Relaxed structures from a DFT study of these cases:
- an O vacancy with added 2 H near the interface of amorphous Al2O3 on bixbyite In2O3(001)
- an O vacancy near the interface of amorphous Al2O3 on bixbyite In2O3(001)

They can include metastable forms and reference structures, such as a clean host or a free molecule. Learned potentials proposed many of the starting structures, and made any amorphous part.

A periodic cell (Al44H2In48O137), relaxed in r2SCAN:
231
Lattice="10.1571 0 0 0 10.1571 0 0 0 26.5713" pbc="T T T"
O 6.509 4.062 0.07
O 1.952 4.495 0.265
O 3.877 9.459 0.319
In 2.664 7.776 0.969
In 7.869 2.697 1.118
In 0.086 4.95 1.113
In 0.204 9.833 1.071
In 5.283 0.563 1.247
In 2.707 2.78 1.249
In 7.611 7.753 1.156
In 5.363 5.437 1.279
O 9.308 1.248 2.068
O 1.202 6.449 2.127
O 6.309 9.097 2.121
O 4.21 4.023 2.208
O 4.008 6.793 2.32
O 1.72 9.179 2.393
O 3.663 1.332 2.529
O 8.728 4.135 2.474
O 6.803 6.342 2.52
O 9.079 8.664 2.455
O 6.502 1.746 2.599
O 1.361 3.648 2.669
In 7.824 0.128 3.328
In 2.662 5.253 3.323
In 9.975 2.678 3.689
In 0.481 7.767 3.659
In 5.516 7.768 3.678
In 4.926 2.679 3.765
In 2.665 0.159 3.995
In 7.796 5.23 4.071
O 1.353 1.709 4.817
O 6.449 3.682 4.824
O 9.106 6.818 4.799
O 3.998 8.733 4.751
O 8.744 1.274 4.859
O 3.664 4.146 4.89
O 1.731 6.364 4.877
O 6.788 9.2 4.85
O 6.322 6.447 5.228
O 1.247 9.116 5.199
O 4.103 1.343 5.266
O 9.214 4.036 5.255
In 0.155 0.499 6.221
In 2.688 2.715 6.216
In 7.779 2.702 6.232
In 5.222 4.913 6.235
In 0.161 5.593 6.226
In 2.674 7.789 6.219
In 7.758 7.789 6.21
In 5.231 9.977 6.213
O 6.339 1.369 7.191
O 1.274 4.059 7.2
O 4.112 6.457 7.202
O 9.187 9.128 7.187
O 3.65 9.216 7.546
O 1.72 1.29 7.57
O 9.113 1.734 7.64
O 6.8 4.14 7.563
O 8.735 6.372 7.561
O 6.422 8.751 7.636
O 4.025 3.675 7.662
O 1.345 6.83 7.655
In 7.758 0.173 8.405
In 2.696 5.258 8.422
In 0.502 2.713 8.741
In 5.575 2.725 8.762
In 4.876 7.805 8.755
In 9.953 7.8 8.757
In 2.686 0.184 9.09
In 7.769 5.265 9.088
O 4.026 1.759 9.927
O 9.128 3.688 9.859
O 6.421 6.846 9.914
O 1.326 8.782 9.898
O 6.8 1.296 9.959
O 1.733 4.145 9.98
O 3.648 6.387 9.979
O 8.718 9.231 9.969
O 6.378 4.084 10.331
O 4.098 9.172 10.328
O 1.259 1.387 10.357
O 9.183 6.463 10.36
In 5.208 0.565 11.297
In 2.688 2.707 11.314
In 7.805 2.724 11.252
In 0.171 4.909 11.252
In 5.254 5.622 11.292
In 2.68 7.838 11.268
In 7.741 7.804 11.302
In 0.122 10.018 11.286
O 4.143 4.062 12.193
O 1.238 6.449 12.338
O 6.282 9.165 12.254
O 9.205 1.39 12.384
O 8.804 4.136 12.629
O 6.454 1.854 12.673
O 4.017 6.919 12.703
O 9.079 8.783 12.7
O 1.677 9.204 12.694
O 1.408 3.681 12.771
O 6.765 6.396 12.815
O 3.648 1.345 12.857
In 7.686 0.178 13.406
In 2.736 5.307 13.369
In 4.925 2.806 13.819
In 0.412 7.75 13.776
In 10.034 2.767 13.868
In 5.469 7.884 13.858
In 8.012 5.318 14.135
In 2.589 0.119 14.234
O 3.925 4.415 14.835
O 6.965 9.003 14.918
O 8.953 7.001 15.018
O 4.143 9.105 15.043
O 1.117 1.471 15.078
O 6.737 3.721 15.098
O 8.696 1.223 15.184
O 5.788 1.347 15.264
O 2.013 6.327 15.264
O 9.397 4.201 15.369
O 0.986 8.938 15.491
O 5.723 6.353 15.667
Al 7.266 2.097 15.765
Al 8.097 8.223 15.937
Al 0.001 0.306 15.987
Al 4.78 0.2 16.127
Al 5.968 4.723 16.334
Al 3.064 5 16.28
H 6.08 6.983 16.322
O 3.354 1.198 16.373
O 1.648 3.903 16.447
Al 1.631 7.435 16.627
Al 0.122 4.823 16.744
H 9.024 9.367 16.699
Al 1.922 2.117 16.76
O 4.601 4.032 17.152
O 7.459 4.937 17.407
O 0.18 6.547 17.408
O 7.236 7.709 17.39
O 0.579 1.085 17.509
O 7.32 2.077 17.544
O 2.883 6.189 17.618
O 5.585 9.863 17.608
O 1.546 8.602 18.001
O 9.77 3.957 18.312
Al 8.014 3.497 18.382
Al 7.73 6.376 18.422
O 2.419 2.76 18.503
Al 4.142 3.149 18.575
Al 5.868 8.288 18.644
Al 6.534 0.805 18.725
Al 0.256 7.69 18.989
O 4.157 7.966 19.087
Al 0.737 0.64 19.233
Al 2.669 8.778 19.349
O 5.024 1.79 19.388
Al 1.067 3.559 19.373
Al 3.294 6.155 19.374
O 6.259 6.574 19.35
O 4.29 4.548 19.649
O 8.971 6.793 19.631
O 6.836 9.387 19.626
O 9.798 9.392 19.633
O 6.938 3.857 19.701
O 2.466 0.305 19.754
O 7.739 1.402 20.041
O 0.272 2.136 20.13
O 1.746 7.385 20.133
O 1.852 4.937 20.167
Al 5.988 5.235 20.512
Al 8.267 9.762 20.677
Al 3.929 1.019 20.786
Al 6.487 2.522 20.913
O 4.063 6.297 21.151
Al 3.699 4.242 21.424
Al 8.55 6.716 21.402
Al 9.24 2.223 21.534
O 3.09 2.488 21.488
O 5.524 1.203 21.738
O 7.257 5.628 21.733
Al 1.651 6.137 21.66
O 3.703 9.478 21.739
O 5.437 3.942 21.758
O 7.887 8.329 21.825
O 9.177 0.496 22.007
O 7.744 2.915 22.097
O 10.055 6.059 22.06
Al 3.971 7.722 22.222
O 0.136 3.361 22.439
O 2.458 4.671 22.633
Al 1.807 2.843 22.798
O 2.342 7.389 22.804
O 1.485 0.969 22.924
Al 6.929 4.205 23.096
Al 2.915 10.142 23.192
Al 0.002 0.069 23.413
Al 6.935 8.28 23.378
Al 5.727 1.17 23.489
Al 9.98 4.879 23.453
O 5.215 7.717 23.462
O 0.087 8.561 23.943
O 6.898 10.009 23.982
O 4.095 0.911 24.095
O 6.147 2.727 24.142
O 8.425 4.631 24.165
O 6.119 5.377 24.153
O 7.945 7.326 24.426
Al 1.73 7.699 24.541
O 1.595 3.192 24.558
O 0.855 5.869 24.562
O 2.49 9.337 24.638
O 9.486 1.065 24.767
Al 4.825 6.314 24.902
Al 2.325 4.893 25.18
O 4.096 4.554 25.262
Al 7.47 5.741 25.298
Al 7.928 0.355 25.382
O 3.124 6.779 25.388
Al 9.434 7.748 25.399
Al 0.462 2.261 25.58
Al 5.273 3.261 25.577
Al 3.225 0.469 25.746
O 6.002 6.72 26.274
O 0.88 8.058 26.298
O 8.603 9.139 26.288
O 4.223 2.001 26.411
O 1.601 1.176 26.489
O 6.928 1.197 26.487
O 9.58 3.239 26.545
O 8.784 6.328 26.542

A periodic cell (Al44H2In48O137), relaxed in r2SCAN:
231
Lattice="10.1571 0 0 0 10.1571 0 0 0 26.5713" pbc="T T T"
O 6.565 4.106 0.056
O 1.995 4.532 0.286
O 3.906 9.483 0.313
In 2.687 7.796 0.962
In 7.903 2.729 1.111
In 0.112 4.976 1.099
In 0.227 9.859 1.077
In 5.304 0.588 1.245
In 2.733 2.799 1.249
In 5.364 5.453 1.248
In 7.628 7.771 1.155
O 9.322 1.272 2.064
O 1.215 6.469 2.123
O 6.324 9.116 2.113
O 4.237 4.039 2.208
O 4.021 6.804 2.312
O 1.737 9.187 2.392
O 3.677 1.343 2.527
O 8.753 4.161 2.462
O 6.806 6.354 2.506
O 9.092 8.686 2.454
O 6.52 1.769 2.595
O 1.378 3.657 2.668
In 7.829 0.143 3.321
In 2.673 5.265 3.313
In 9.986 2.692 3.682
In 0.482 7.771 3.653
In 5.519 7.778 3.663
In 4.93 2.685 3.763
In 2.668 0.167 3.988
In 7.79 5.236 4.054
O 3.994 8.732 4.744
O 1.35 1.708 4.811
O 6.447 3.693 4.814
O 9.099 6.821 4.788
O 6.785 9.205 4.838
O 8.747 1.282 4.85
O 3.658 4.147 4.884
O 1.725 6.363 4.87
O 9.204 4.039 5.242
O 6.308 6.449 5.215
O 1.244 9.119 5.191
O 4.096 1.346 5.262
In 0.145 0.494 6.21
In 2.675 2.713 6.209
In 7.771 2.703 6.217
In 5.209 4.918 6.226
In 0.147 5.592 6.213
In 2.66 7.787 6.209
In 7.742 7.784 6.197
In 5.215 9.969 6.2
O 6.327 1.365 7.161
O 1.25 4.05 7.192
O 4.088 6.452 7.196
O 9.174 9.117 7.169
O 6.778 4.128 7.546
O 8.711 6.358 7.549
O 3.625 9.216 7.542
O 1.7 1.284 7.566
O 9.095 1.725 7.628
O 1.322 6.827 7.643
O 6.394 8.742 7.618
O 4.003 3.676 7.652
In 7.738 0.158 8.374
In 2.663 5.25 8.407
In 0.48 2.696 8.736
In 5.546 2.703 8.732
In 4.838 7.806 8.746
In 9.918 7.776 8.746
In 2.643 0.165 9.092
In 7.736 5.246 9.075
O 6.758 1.261 9.919
O 3.991 1.745 9.902
O 9.095 3.663 9.853
O 6.37 6.817 9.867
O 1.282 8.752 9.905
O 8.675 9.202 9.94
O 1.7 4.133 9.972
O 3.592 6.383 9.972
O 6.34 4.053 10.307
O 4.042 9.152 10.338
O 1.221 1.359 10.364
O 9.14 6.436 10.357
In 7.764 2.668 11.212
In 0.13 4.881 11.246
In 5.174 5.58 11.241
In 5.171 0.557 11.277
In 2.665 2.699 11.297
In 2.621 7.812 11.285
In 7.672 7.791 11.263
In 0.066 9.972 11.279
O 4.098 4.048 12.21
O 6.221 9.145 12.23
O 9.132 1.319 12.351
O 1.184 6.399 12.375
O 6.409 1.837 12.63
O 8.784 4.052 12.628
O 6.644 6.37 12.696
O 3.917 6.874 12.725
O 9.002 8.738 12.677
O 1.594 9.152 12.734
O 3.612 1.343 12.823
O 1.349 3.635 12.757
In 2.665 5.262 13.408
In 7.598 0.122 13.453
In 10.015 2.621 13.795
In 4.899 2.77 13.848
In 0.291 7.689 13.773
In 5.375 7.866 13.808
In 7.765 5.173 13.986
In 2.547 0.15 14.187
O 8.887 6.722 14.832
O 3.766 4.304 14.851
O 6.918 8.87 14.889
O 4.117 9.16 14.945
O 8.631 1.027 15.143
O 1.1 1.452 15.113
O 6.546 3.765 15.06
O 5.925 1.327 15.202
O 0.744 9.095 15.419
O 9.013 3.513 15.505
O 1.988 6.282 15.473
Al 7.412 2.237 15.704
O 6.227 6.404 15.707
Al 7.608 7.556 15.734
Al 4.875 0.185 16.034
Al 10.014 0.422 16.092
H 1.161 8.764 16.238
O 3.449 1.217 16.335
Al 2.987 4.845 16.327
O 1.495 3.776 16.396
Al 6.065 4.812 16.435
Al 1.979 2.057 16.756
Al 9.956 4.284 16.761
Al 1.343 6.664 17.082
O 4.617 4.128 17.175
H 9.153 9.637 17.168
O 9.93 5.953 17.302
O 8.005 7.77 17.431
O 7.24 2.01 17.482
O 7.562 4.731 17.457
O 5.65 9.722 17.508
O 0.681 1.091 17.569
O 2.675 5.811 17.859
O 1.142 8.239 17.94
Al 8.039 6.227 18.325
O 9.7 3.62 18.441
Al 9.467 8.419 18.4
O 2.443 2.787 18.499
Al 6.461 0.772 18.634
Al 4.169 3.175 18.583
Al 7.933 3.244 18.558
Al 5.789 8.248 18.659
O 4.045 7.91 18.837
O 6.372 6.561 19.066
Al 2.462 8.598 19.213
Al 0.753 0.758 19.325
O 4.938 1.697 19.301
Al 1.1 3.565 19.423
Al 3.322 6.14 19.51
O 9.028 7.036 19.596
O 6.75 9.411 19.64
O 9.633 9.688 19.643
O 2.402 0.139 19.675
O 6.799 3.886 19.702
O 4.261 4.518 19.737
O 7.671 1.514 19.916
O 0.399 2.176 20.328
O 1.822 4.867 20.324
O 2.092 7.294 20.308
Al 5.983 5.384 20.487
Al 3.976 0.943 20.746
Al 8.149 9.922 20.736
Al 6.532 2.598 20.951
O 4.456 6.427 21.076
Al 8.614 6.852 21.331
O 3.155 2.398 21.524
Al 3.783 4.112 21.478
O 7.324 5.731 21.638
O 5.613 1.226 21.713
Al 9.378 2.321 21.708
Al 1.654 6.148 21.685
O 5.51 3.978 21.815
O 7.883 8.434 21.836
O 3.758 9.528 21.753
O 9.122 0.595 22.066
O 7.84 3.027 22.057
O 10.063 6.135 22.086
Al 4.032 7.753 22.184
O 0.226 3.44 22.617
O 2.62 4.654 22.691
O 2.453 7.333 22.849
O 1.481 0.986 22.926
Al 1.899 2.861 22.874
Al 6.952 4.291 23.072
Al 2.941 0.029 23.184
Al 0.009 0.082 23.422
Al 6.947 8.326 23.392
Al 5.75 1.208 23.484
Al 9.965 4.988 23.484
O 5.225 7.798 23.497
O 0.129 8.571 23.929
O 6.917 10.057 23.999
O 4.114 0.965 24.087
O 6.192 2.766 24.128
O 6.138 5.461 24.12
O 8.42 4.693 24.172
O 7.972 7.382 24.434
Al 1.788 7.715 24.549
O 1.767 3.137 24.639
O 0.926 5.859 24.567
O 2.523 9.369 24.627
O 9.524 1.087 24.782
Al 4.855 6.391 24.896
Al 2.397 4.889 25.197
O 4.176 4.609 25.333
Al 7.476 5.794 25.303
Al 7.952 0.399 25.391
O 3.162 6.819 25.437
Al 9.458 7.8 25.405
Al 0.523 2.271 25.591
Al 5.328 3.28 25.583
Al 3.254 0.496 25.744
O 6.041 6.765 26.275
O 0.906 8.087 26.289
O 8.629 9.183 26.297
O 4.258 2.026 26.413
O 1.628 1.173 26.522
O 6.947 1.248 26.484
O 9.627 3.265 26.527
O 8.816 6.366 26.535

A periodic cell (Al44H2In48O137, charge +2), relaxed in r2SCAN:
231
Lattice="10.1571 0 0 0 10.1571 0 0 0 26.5713" pbc="T T T"
O 6.509 4.041 0.095
O 1.969 4.508 0.288
O 3.878 9.457 0.33
In 2.666 7.775 0.961
In 7.878 2.692 1.114
In 0.085 4.948 1.101
In 7.605 7.748 1.144
In 0.207 9.833 1.068
In 5.286 0.565 1.243
In 2.709 2.774 1.244
In 5.354 5.427 1.263
O 9.31 1.244 2.084
O 1.192 6.443 2.138
O 6.307 9.094 2.124
O 4.203 4.027 2.223
O 4.001 6.79 2.324
O 1.712 9.174 2.407
O 3.659 1.328 2.541
O 8.728 4.135 2.479
O 6.788 6.343 2.522
O 9.069 8.662 2.461
O 6.497 1.743 2.611
O 1.361 3.633 2.678
In 7.816 0.125 3.321
In 2.647 5.25 3.314
In 9.962 2.681 3.685
In 0.469 7.765 3.654
In 5.502 7.771 3.665
In 4.911 2.676 3.763
In 2.647 0.163 3.994
In 7.778 5.231 4.061
O 1.331 1.711 4.835
O 6.425 3.69 4.829
O 9.087 6.822 4.805
O 3.985 8.732 4.763
O 8.723 1.279 4.864
O 3.642 4.148 4.899
O 1.715 6.364 4.886
O 6.769 9.205 4.854
O 6.297 6.45 5.232
O 1.23 9.12 5.208
O 4.077 1.347 5.279
O 9.189 4.041 5.263
In 0.13 0.504 6.217
In 2.661 2.723 6.218
In 7.754 2.707 6.225
In 5.192 4.92 6.23
In 0.133 5.603 6.223
In 2.648 7.794 6.217
In 7.728 7.792 6.205
In 5.203 9.975 6.208
O 6.309 1.376 7.184
O 1.245 4.071 7.207
O 4.08 6.463 7.211
O 9.157 9.133 7.177
O 1.687 1.301 7.587
O 9.084 1.739 7.641
O 6.766 4.142 7.562
O 8.699 6.38 7.561
O 6.379 8.755 7.637
O 3.609 9.228 7.564
O 3.991 3.689 7.67
O 1.308 6.847 7.662
In 7.723 0.179 8.389
In 2.66 5.275 8.423
In 0.467 2.72 8.743
In 5.539 2.732 8.755
In 4.821 7.826 8.765
In 9.912 7.808 8.759
In 2.643 0.198 9.111
In 7.721 5.274 9.084
O 9.088 3.697 9.847
O 6.756 1.304 9.939
O 3.986 1.784 9.934
O 6.364 6.858 9.897
O 1.286 8.786 9.933
O 8.679 9.236 9.937
O 1.684 4.16 9.973
O 3.589 6.421 9.985
O 6.32 4.102 10.324
O 9.125 6.461 10.338
O 1.223 1.392 10.375
O 4.037 9.195 10.356
In 7.756 2.732 11.231
In 5.17 0.587 11.299
In 2.64 2.752 11.314
In 0.124 4.926 11.252
In 5.188 5.65 11.292
In 7.685 7.812 11.28
In 2.629 7.86 11.327
In 0.078 10.004 11.3
O 4.064 4.121 12.211
O 6.242 9.183 12.237
O 9.15 1.383 12.334
O 1.177 6.477 12.296
O 6.396 1.876 12.645
O 8.748 4.133 12.59
O 9.03 8.756 12.63
O 3.976 6.938 12.724
O 3.59 1.406 12.826
O 1.35 3.706 12.779
O 6.693 6.392 12.76
O 1.603 9.222 12.806
In 7.663 0.176 13.395
In 2.637 5.386 13.437
In 9.969 2.752 13.846
In 4.878 2.864 13.783
In 0.306 7.746 13.849
In 5.474 7.886 13.879
In 7.927 5.287 14.096
In 2.557 0.235 14.229
O 3.821 4.43 14.849
O 6.982 9.022 14.908
O 8.801 6.893 14.954
O 4.097 9.132 14.955
O 0.973 1.411 15.123
O 8.546 1.422 15.062
O 6.627 3.79 15.06
O 1.784 6.673 15.072
O 5.669 1.398 15.223
O 9.33 4.137 15.338
O 9.973 9.03 15.515
Al 7.123 2.174 15.729
O 5.738 6.378 15.727
Al 8.294 8.359 15.883
Al 4.753 0.174 16.081
Al 9.765 0.503 16.124
O 3.267 1.134 16.283
H 6.272 7.006 16.265
O 1.591 3.841 16.379
Al 3.177 4.628 16.441
Al 6.041 4.775 16.408
Al 1.841 2.034 16.743
Al 0.016 4.694 16.743
Al 1.683 7.083 16.748
H 8.449 9.973 17.014
O 4.697 3.905 17.159
O 7.388 7.724 17.329
O 7.547 4.907 17.41
O 0.168 6.381 17.434
O 7.221 2.129 17.494
O 0.527 1.113 17.575
O 2.902 5.988 17.552
O 5.565 9.834 17.553
O 1.564 8.483 17.829
O 9.77 3.843 18.323
O 2.461 2.782 18.437
Al 8.007 3.431 18.42
Al 7.829 6.387 18.371
Al 6.583 0.758 18.642
Al 4.199 3.079 18.626
Al 5.928 8.252 18.552
O 4.18 7.878 18.922
Al 0.279 7.686 18.987
Al 2.716 8.749 19.165
Al 0.753 0.64 19.283
O 6.317 6.545 19.261
O 5.047 1.711 19.378
Al 1.099 3.539 19.367
Al 3.323 6.128 19.37
O 4.303 4.518 19.641
O 9.015 6.794 19.633
O 6.854 9.363 19.578
O 9.859 9.363 19.635
O 2.505 0.249 19.664
O 6.911 3.843 19.693
O 7.779 1.405 19.95
O 1.816 7.376 20.035
O 1.863 4.937 20.138
O 0.354 2.132 20.192
Al 6.012 5.256 20.496
Al 8.282 9.753 20.643
Al 3.987 0.959 20.78
Al 6.536 2.497 20.896
O 4.147 6.315 21.1
Al 3.756 4.186 21.425
Al 8.577 6.72 21.396
O 3.133 2.442 21.47
Al 9.307 2.228 21.579
Al 1.679 6.103 21.645
O 5.584 1.183 21.731
O 7.28 5.635 21.716
O 3.737 9.481 21.733
O 5.479 3.933 21.757
O 7.905 8.333 21.809
O 9.193 0.489 21.985
O 7.79 2.915 22.072
O 10.086 6.056 22.05
Al 4.004 7.719 22.198
O 0.18 3.364 22.485
O 2.51 4.647 22.599
Al 1.854 2.83 22.81
O 2.374 7.364 22.768
O 1.501 0.961 22.919
Al 6.948 4.201 23.081
Al 2.94 10.143 23.183
Al 0.016 0.054 23.399
Al 6.953 8.283 23.366
Al 5.752 1.165 23.486
Al 9.997 4.892 23.454
O 5.234 7.715 23.457
O 0.115 8.548 23.937
O 6.918 10.006 23.984
O 4.114 0.916 24.092
O 6.176 2.722 24.141
O 6.138 5.374 24.148
O 8.442 4.636 24.159
O 7.966 7.337 24.423
Al 1.756 7.685 24.517
O 1.661 3.172 24.579
O 0.895 5.855 24.555
O 2.518 9.323 24.623
O 9.505 1.056 24.756
Al 4.848 6.321 24.893
Al 2.354 4.885 25.201
O 4.126 4.558 25.291
Al 7.493 5.755 25.278
Al 7.943 0.354 25.38
O 3.144 6.779 25.389
Al 9.454 7.758 25.4
Al 0.484 2.252 25.568
Al 5.293 3.25 25.577
Al 3.236 0.459 25.739
O 6.026 6.719 26.277
O 0.897 8.062 26.302
O 8.622 9.142 26.297
O 4.231 1.993 26.418
O 1.606 1.161 26.5
O 6.944 1.185 26.498
O 9.602 3.226 26.547
O 8.801 6.329 26.54

A periodic cell (Al44H2In48O137, charge +2), relaxed in r2SCAN:
231
Lattice="10.1571 0 0 0 10.1571 0 0 0 26.5713" pbc="T T T"
O 6.513 4.051 0.098
O 1.968 4.518 0.29
O 3.88 9.467 0.34
In 2.674 7.776 0.957
In 7.878 2.699 1.118
In 0.085 4.962 1.093
In 7.6 7.753 1.145
In 0.21 9.83 1.064
In 5.291 0.571 1.246
In 2.711 2.783 1.239
In 5.352 5.431 1.263
O 9.316 1.242 2.088
O 1.199 6.443 2.144
O 6.309 9.098 2.136
O 4.21 4.029 2.229
O 4.005 6.793 2.334
O 1.718 9.174 2.412
O 3.668 1.335 2.545
O 8.74 4.135 2.488
O 6.793 6.34 2.53
O 9.073 8.659 2.469
O 6.508 1.745 2.622
O 1.376 3.633 2.687
In 7.827 0.124 3.318
In 2.657 5.248 3.31
In 0.481 7.766 3.65
In 9.977 2.675 3.677
In 5.516 7.763 3.665
In 4.924 2.677 3.76
In 2.665 0.157 3.986
In 7.795 5.228 4.06
O 1.349 1.705 4.832
O 6.444 3.683 4.835
O 9.11 6.813 4.811
O 4.006 8.727 4.764
O 8.743 1.27 4.868
O 3.66 4.147 4.905
O 1.735 6.358 4.889
O 6.793 9.197 4.861
O 6.319 6.445 5.241
O 1.252 9.111 5.213
O 4.1 1.339 5.28
O 9.21 4.034 5.268
In 0.154 0.498 6.208
In 2.686 2.714 6.207
In 7.78 2.697 6.22
In 5.219 4.907 6.227
In 0.162 5.591 6.216
In 2.674 7.782 6.21
In 7.756 7.784 6.2
In 5.231 9.967 6.2
O 6.34 1.362 7.184
O 1.274 4.059 7.211
O 4.108 6.446 7.213
O 9.188 9.125 7.183
O 1.719 1.29 7.579
O 9.115 1.73 7.643
O 6.797 4.133 7.57
O 8.732 6.373 7.567
O 6.42 8.745 7.642
O 3.65 9.206 7.552
O 4.022 3.67 7.673
O 1.344 6.825 7.664
In 7.763 0.167 8.386
In 2.693 5.253 8.42
In 0.502 2.708 8.733
In 5.577 2.718 8.747
In 4.873 7.792 8.746
In 9.948 7.797 8.748
In 2.682 0.179 9.081
In 7.761 5.263 9.083
O 9.127 3.687 9.849
O 6.808 1.298 9.93
O 4.026 1.756 9.929
O 6.414 6.839 9.911
O 1.326 8.776 9.894
O 1.729 4.14 9.989
O 3.645 6.374 9.991
O 8.72 9.226 9.957
O 6.365 4.079 10.335
O 4.093 9.16 10.315
O 1.258 1.379 10.356
O 9.178 6.455 10.35
In 7.81 2.723 11.239
In 5.225 0.535 11.25
In 2.674 2.699 11.315
In 0.155 4.901 11.254
In 5.255 5.618 11.301
In 2.68 7.841 11.27
In 7.746 7.796 11.295
In 0.126 10.006 11.287
O 4.139 4.054 12.247
O 6.298 9.158 12.225
O 1.225 6.457 12.307
O 9.203 1.394 12.357
O 6.45 1.804 12.611
O 8.782 4.151 12.61
O 4.019 6.91 12.7
O 9.093 8.776 12.674
O 1.683 9.193 12.692
O 3.604 1.304 12.813
O 1.405 3.694 12.773
O 6.763 6.391 12.782
In 7.705 0.177 13.407
In 2.706 5.335 13.362
In 4.912 2.682 13.741
In 0.417 7.745 13.786
In 10.01 2.778 13.877
In 5.481 7.906 13.852
In 7.965 5.314 14.161
In 2.547 0.113 14.278
O 3.893 4.49 14.887
O 6.992 9.001 14.879
O 1.057 1.462 15.043
O 6.618 3.732 14.987
O 8.952 6.994 14.972
O 4.159 9.128 14.995
O 8.645 1.242 15.154
O 5.772 1.371 15.247
O 1.967 6.359 15.223
O 9.286 4.127 15.338
O 0.951 8.948 15.481
O 5.827 6.359 15.552
Al 7.245 2.167 15.77
Al 5.412 4.68 15.837
Al 8.101 8.21 15.922
Al 10.117 0.321 15.995
Al 4.76 0.217 16.117
O 3.294 1.204 16.258
Al 2.811 5.002 16.313
H 6.223 6.841 16.318
O 1.459 3.896 16.423
Al 1.562 7.422 16.65
H 8.991 9.379 16.683
Al 1.876 2.142 16.773
Al 9.919 4.8 16.877
O 4.527 4.032 17.142
O 7.216 7.671 17.34
O 7.978 4.971 17.419
O 0.119 6.57 17.419
O 0.573 1.073 17.51
O 7.313 2.108 17.531
O 2.798 6.191 17.618
O 5.576 9.875 17.582
O 1.536 8.61 17.999
Al 8.053 3.479 18.442
O 9.842 3.813 18.435
Al 7.801 6.384 18.424
O 2.445 2.764 18.475
Al 4.168 3.168 18.589
Al 5.884 8.269 18.616
Al 6.538 0.814 18.708
Al 0.26 7.71 19.024
O 4.167 7.937 19.036
Al 0.759 0.626 19.247
O 6.295 6.559 19.307
Al 2.694 8.771 19.325
O 5.028 1.789 19.378
Al 1.129 3.511 19.445
Al 3.288 6.16 19.378
O 4.296 4.572 19.644
O 6.858 9.387 19.584
O 2.504 0.295 19.732
O 6.897 3.874 19.669
O 8.987 6.838 19.672
O 9.812 9.401 19.654
O 7.749 1.423 20.011
O 1.774 7.379 20.128
O 0.353 2.082 20.215
O 1.894 4.92 20.218
Al 5.989 5.258 20.502
Al 8.266 9.774 20.676
Al 3.944 1.021 20.785
Al 6.5 2.54 20.903
O 4.095 6.316 21.151
Al 3.705 4.256 21.429
Al 8.554 6.734 21.424
O 3.097 2.495 21.486
Al 9.275 2.228 21.569
O 5.543 1.212 21.732
O 7.257 5.644 21.736
Al 1.664 6.137 21.683
O 3.719 9.485 21.75
O 5.445 3.952 21.756
O 7.874 8.347 21.835
O 9.158 0.501 22.029
O 7.766 2.943 22.074
O 10.066 6.073 22.079
Al 3.987 7.73 22.231
O 0.16 3.371 22.479
O 2.49 4.678 22.677
Al 1.833 2.846 22.823
O 2.358 7.391 22.816
O 1.489 0.972 22.943
Al 6.933 4.221 23.084
Al 2.923 10.146 23.198
Al 0.004 0.069 23.418
Al 6.934 8.293 23.388
Al 5.733 1.179 23.485
Al 9.985 4.895 23.465
O 5.216 7.72 23.491
O 0.1 8.562 23.959
O 6.893 10.017 24
O 4.1 0.923 24.102
O 6.163 2.731 24.146
O 8.43 4.639 24.172
O 6.122 5.377 24.17
O 7.95 7.339 24.439
Al 1.741 7.704 24.544
O 1.632 3.181 24.594
O 0.863 5.874 24.588
O 2.502 9.341 24.651
O 9.494 1.059 24.786
Al 4.836 6.336 24.908
Al 2.338 4.891 25.19
O 4.114 4.575 25.318
Al 7.484 5.751 25.29
Al 7.93 0.356 25.389
O 3.132 6.797 25.417
Al 9.443 7.754 25.405
Al 0.472 2.255 25.585
Al 5.287 3.268 25.577
Al 3.235 0.471 25.749
O 6.017 6.732 26.293
O 0.882 8.073 26.326
O 8.607 9.14 26.306
O 4.234 2.004 26.426
O 1.606 1.173 26.518
O 6.943 1.19 26.515
O 9.597 3.234 26.564
O 8.792 6.329 26.554
